Relaxed surfaces of Nb5Se2S2 (C2/m)

Miller indices refer to the conventional cell with roughly a = 13.8 Å, b = 3.4 Å, c = 9.6 Å, beta = 133.0°. A slab's termination, or an adsorbate's site, needn't be the most stable one. Unless it was free, the lattice is the bulk crystal's, which may come from another functional.

A (001) slab (10 Nb, 4 S and 4 Se atoms), relaxed in r2SCAN+rVV10:
18
Lattice="3.3827 0 0 -1.6914 6.8391 0 0 0 26.5816" pbc="T T F"
Se 0 5.079 7.34
Nb 0 0.227 7.841
S 1.692 2.027 8.243
Nb 1.692 4.234 9.305
Nb 0 6.429 9.848
Nb 0 1.833 10.237
S 0 4.161 11.199
Nb 1.692 5.909 12.117
Se 1.691 1.141 12.213
Se 1.691 4.508 14.368
Nb 0 6.579 14.464
S 0 1.488 15.382
Nb 0 3.816 16.345
Nb 1.691 6.059 16.734
Nb 1.691 1.415 17.276
S 1.691 3.623 18.339
Nb 0 5.422 18.74
Se 0 0.57 19.241

A (20-1) slab (10 Nb, 4 S and 4 Se atoms), relaxed in r2SCAN+rVV10:
18
Lattice="3.3827 0 0 -1.6914 6.9505 0 0 0 26.1207" pbc="T T F"
S 1.691 5.65 7.393
Nb 1.691 0.58 7.671
Se 0 2.569 7.792
Nb 0 4.765 9.156
Nb 0 0.011 9.697
Nb 1.691 2.292 9.958
Se 1.691 4.648 11.24
S 0 1.6 11.802
Nb 0 6.667 11.975
Nb 0 0.674 14.146
S 0 5.74 14.319
Se 1.691 2.692 14.881
Nb 1.691 5.049 16.162
Nb 1.691 0.379 16.424
Nb 0 2.575 16.964
Se 0 4.772 18.329
Nb 1.691 6.761 18.45
S 1.691 1.691 18.728

A (20-3) slab (20 Nb, 8 S and 8 Se atoms), relaxed in r2SCAN+rVV10:
36
Lattice="3.3827 0 0 -1.6914 15.6925 0 0 0 29.5416" pbc="T T F"
Se 1.691 5.915 6.925
Nb 0 7.307 8.477
Nb 0 4.78 8.713
S 1.691 8.787 9.86
S 1.691 3.588 10.297
Nb 1.691 6.191 10.355
Se 0 12.056 10.387
Nb 0 8.028 11.611
Nb 1.691 13.623 11.716
Nb 1.691 10.472 11.811
Nb 0 4.639 11.982
S 0 14.988 12.963
Se 1.691 6.465 13.1
Nb 0 12.246 13.29
Se 0 2.438 13.413
S 0 9.614 13.519
Nb 1.691 4.241 14.476
Nb 1.691 14.03 14.728
Nb 1.691 0.949 14.814
Nb 1.691 10.737 15.066
S 0 5.365 16.022
Se 0 12.54 16.128
Nb 0 2.732 16.252
Se 1.691 8.513 16.441
S 1.691 15.683 16.579
Nb 0 10.339 17.56
Nb 1.691 4.506 17.731
Nb 1.691 1.355 17.825
Nb 0 6.95 17.931
Se 0 2.922 19.155
Nb 1.691 8.787 19.187
S 1.691 11.39 19.245
S 1.691 6.191 19.682
Nb 0 10.198 20.828
Nb 0 7.671 21.065
Se 1.691 9.063 22.617

A (101) slab (25 Nb, 10 S and 10 Se atoms), relaxed in r2SCAN+rVV10:
45
Lattice="3.3827 0 0 0 21.2837 0 0 0 28.2962" pbc="T T F"
S 1.691 8.725 7.409
Nb 0 6.779 7.68
Se 1.691 4.649 7.805
Nb 0 8.656 9.348
S 0 1.836 9.568
Nb 1.691 6.519 9.837
Nb 1.691 21.28 9.789
Nb 0 4.275 9.891
Se 0 19.208 9.962
Nb 1.691 2.256 11.531
Se 1.691 8.762 11.486
S 1.691 4.77 11.774
S 1.691 16.547 11.852
Nb 0 21.271 11.895
Nb 0 14.667 12.037
Nb 0 6.746 12.08
Nb 1.691 18.994 12.077
Se 1.691 12.623 12.396
Se 0 2.195 13.621
Nb 0 17.031 13.75
S 0 19.545 13.897
Nb 1.691 8.162 14.093
Nb 1.691 14.818 14.148
Nb 1.691 0.191 14.204
S 0 10.092 14.399
Nb 0 12.605 14.546
Se 0 6.158 14.675
Se 1.691 17.013 15.9
Nb 0 1.607 16.216
Nb 1.691 10.642 16.219
Nb 0 14.969 16.259
Nb 0 8.365 16.401
S 1.691 13.09 16.445
S 1.691 3.582 16.522
Nb 1.691 6.096 16.766
Se 1.691 20.875 16.811
Se 0 10.429 18.334
Nb 0 4.078 18.405
Nb 1.691 1.834 18.459
Nb 1.691 8.357 18.508
S 0 6.517 18.729
Nb 0 20.981 18.948
Se 1.691 3.704 20.491
Nb 0 1.574 20.616
S 1.691 20.912 20.888
